Relaxed surfaces of AlAsO4 (P2/c)

Miller indices refer to the conventional cell with roughly a = 4.3 Å, b = 5.3 Å, c = 4.7 Å, beta = 90.5°. A slab's termination, or an adsorbate's site, needn't be the most stable one. Unless it was free, the lattice is the bulk crystal's, which may come from another functional.

A (010) slab (8 Al, 8 As and 32 O atoms), relaxed in r2SCAN:
48
Lattice="4.2844 0 0 -0.3281 9.3878 0 0 0 23.2514" pbc="T T F"
O 0.341 5.149 6.05
O 2.898 7.386 6.839
O 0.664 9.292 6.795
O 3.429 2.409 6.851
As 3.905 6.075 7.149
As 0.041 1.107 7.453
Al 1.786 8.212 8.031
Al 2.397 3.318 8.142
O 2.89 5.031 8.194
O 0.811 6.678 8.306
O 3.152 0.313 8.424
O 1.197 1.968 8.403
O 1.028 4.216 9.531
O 3.181 2.655 9.624
O 2.876 7.391 9.587
O 0.796 8.956 9.59
Al 1.915 5.815 9.67
Al 2.134 1.099 9.859
As -0.014 3.48 10.745
As 3.978 8.152 10.729
O 3.315 0.277 11.038
O 0.963 1.951 11.044
O 3.207 4.967 10.962
O 0.77 6.666 10.977
O 0.908 4.314 12.139
O 3.278 2.624 12.162
O 3.078 7.312 12.193
O 0.664 8.993 12.193
As -0.124 5.847 12.394
As -0.032 1.091 12.487
Al 2.081 3.44 13.33
O 3.105 5.002 13.538
Al 1.807 8.159 13.492
O 3.121 0.343 13.612
O 1.064 1.913 13.619
O 0.919 6.567 13.606
O 3.091 2.658 14.771
O 1.135 4.318 14.778
O 0.729 9.02 14.876
Al 2.351 5.651 15.042
O 2.795 7.37 14.972
Al 2.05 1.16 15.158
As -0.014 3.45 15.734
As 3.82 8.406 16.023
O 3.373 4.754 16.331
O 3.151 0.33 16.353
O 0.933 2.249 16.399
O 0.252 7.465 17.112

A (11-1) slab (8 Al, 8 As and 32 O atoms), relaxed in r2SCAN:
48
Lattice="6.2458 0 0 -2.8264 6.1593 0 0 0 24.4042" pbc="T T F"
O -0.468 4.456 7.016
O 2.041 4.34 7.219
O 4.024 2.533 7.34
O 0.467 2.092 7.845
Al 2.308 2.616 7.846
O 2.393 0.587 7.909
As 0.855 5.376 7.939
As -0.936 3.237 8.179
Al 0.622 0.293 8.457
O 4.979 0.27 8.632
O -2.123 4.65 8.961
O 0.37 4.415 9.315
O 2.422 2.789 9.71
O 4.921 2.609 9.92
O 0.68 0.868 10.194
Al 5.076 0.818 10.529
As 3.701 3.945 10.563
O 3.259 0.502 10.716
O 2.391 5.099 10.901
As 1.99 1.672 11.09
Al 0.567 4.767 11.118
O -1.262 4.733 11.477
O 0.719 2.951 11.7
O 3.232 2.794 11.952
O 5.247 1.109 12.452
O 1.514 0.952 12.704
O 0.669 5.329 12.927
As 0.244 2.231 13.314
Al -1.16 5.295 13.286
O 3.262 4.963 13.503
O -1.025 3.401 13.688
As 1.952 6.117 13.841
Al 3.403 3.085 13.875
O 1.554 3.035 14.21
O 3.559 1.294 14.485
O -0.189 1.113 14.694
O -0.963 5.647 15.089
O 1.53 5.412 15.443
O 3.5 3.633 15.772
Al 1.612 3.609 15.947
As 3.17 0.666 16.225
O -0.159 3.316 16.495
As -1.448 4.686 16.465
Al -0.074 1.287 16.558
O 1.766 1.81 16.559
O 4.455 1.37 17.064
O 3.612 5.722 17.186
O -0.125 5.606 17.389

A (110) slab (8 Al, 8 As and 32 O atoms), relaxed in r2SCAN:
48
Lattice="4.6968 0 0 0.1496 6.7752 0 0 0 26.4284" pbc="T T F"
O 1.596 1.588 6.637
O 1.091 4.701 6.56
Al 1.531 6.531 7.244
As 1.074 3.129 7.283
O 4.203 2.705 7.672
O 3.113 6.001 7.723
O 0.391 0.128 8.73
O 1.988 3.482 8.729
As 3.68 6.119 9.337
Al 3.573 2.775 9.362
O 2.704 1.075 9.496
O 4.397 4.526 9.521
O 0.43 2.239 10.278
O 2.125 5.705 10.267
As 1.188 0.655 10.432
Al 1.232 3.995 10.417
O 4.48 6.627 10.996
O 2.794 3.237 11.08
O 1.901 0.833 12.033
O 0.368 4.228 12.095
Al 3.451 0.065 12.702
As 3.519 3.414 12.677
O 4.245 1.81 12.834
O 2.719 5.137 12.829
O 1.977 3.002 13.599
O 0.451 6.328 13.594
Al 1.096 1.299 13.726
As 1.177 4.725 13.751
O 4.329 3.91 14.334
O 2.646 0.53 14.396
O 1.902 4.902 15.348
O 0.217 1.512 15.433
As 3.359 0.708 15.996
Al 3.464 4.144 16.012
O 2.572 2.434 16.161
O 4.267 5.899 16.151
O 1.843 0.288 16.933
O 0.299 3.612 16.907
As 1.017 2.02 17.092
Al 1.124 5.363 17.067
O 4.157 1.236 17.699
O 2.709 4.656 17.699
O 1.584 2.138 18.705
O 0.493 5.433 18.757
As 3.623 5.009 19.146
Al 3.165 1.607 19.185
O 3.101 6.551 19.791
O 3.605 3.437 19.869

A (010) slab (12 Al, 12 As and 48 O atoms), relaxed in r2SCAN with the first 36 atoms held:
72
Lattice="4.2844 0 0 -0.3281 9.3878 0 0 0 28.5021" pbc="T T F"
As -0.123 3.52 10.781
As -0.287 8.214 10.781
O 3.301 0.336 11.041
O 0.901 2.01 11.041
O 3.137 5.03 11.041
O 0.737 6.704 11.041
O 3.219 2.683 12.211
O 0.819 4.357 12.211
O 3.055 7.377 12.211
O 0.655 9.051 12.211
As -0.041 1.173 12.47
As -0.205 5.867 12.47
Al 2.019 3.52 13.454
Al 1.855 8.214 13.454
O 3.141 0.412 13.621
O 1.062 1.935 13.621
O 2.977 5.106 13.621
O 0.897 6.629 13.621
O 3.059 2.759 14.881
O 0.979 4.282 14.881
O 2.895 7.453 14.881
O 0.815 8.976 14.881
Al 2.101 1.173 15.048
Al 1.937 5.867 15.048
As -0.123 3.52 16.032
As -0.287 8.214 16.032
O 3.301 0.336 16.291
O 0.901 2.01 16.291
O 3.137 5.03 16.291
O 0.737 6.704 16.291
O 3.219 2.683 17.461
O 0.819 4.357 17.461
O 3.055 7.377 17.461
O 0.655 9.051 17.461
As -0.041 1.173 17.721
As -0.205 5.867 17.721
O 0.332 5.14 6.164
O 0.635 9.337 6.816
O 3.378 2.454 6.865
O 2.883 7.408 6.883
As 3.885 6.103 7.228
As 0.004 1.154 7.456
Al 2.341 3.371 8.145
Al 1.787 8.242 8.087
O 2.846 5.075 8.265
O 3.122 0.367 8.44
O 1.145 2.026 8.416
O 0.79 6.726 8.368
O 3.105 2.709 9.645
O 0.948 4.272 9.598
O 2.861 7.446 9.639
O 0.782 9.009 9.615
Al 1.872 5.864 9.75
Al 2.096 1.151 9.863
Al 2.014 3.498 18.639
Al 1.79 8.211 18.752
O 3.107 0.405 18.863
O 1.028 1.968 18.887
O 3.023 5.056 18.857
O 0.866 6.619 18.904
O 3.041 2.713 20.061
O 1.063 4.372 20.087
O 0.708 9.073 20.134
O 2.764 7.421 20.237
Al 2.033 1.201 20.414
Al 2.26 5.718 20.357
As -0.077 3.499 21.046
As 3.803 8.449 21.273
O 3.129 0.366 21.619
O 3.296 4.8 21.638
O 0.882 2.296 21.686
O 0.25 7.486 22.337
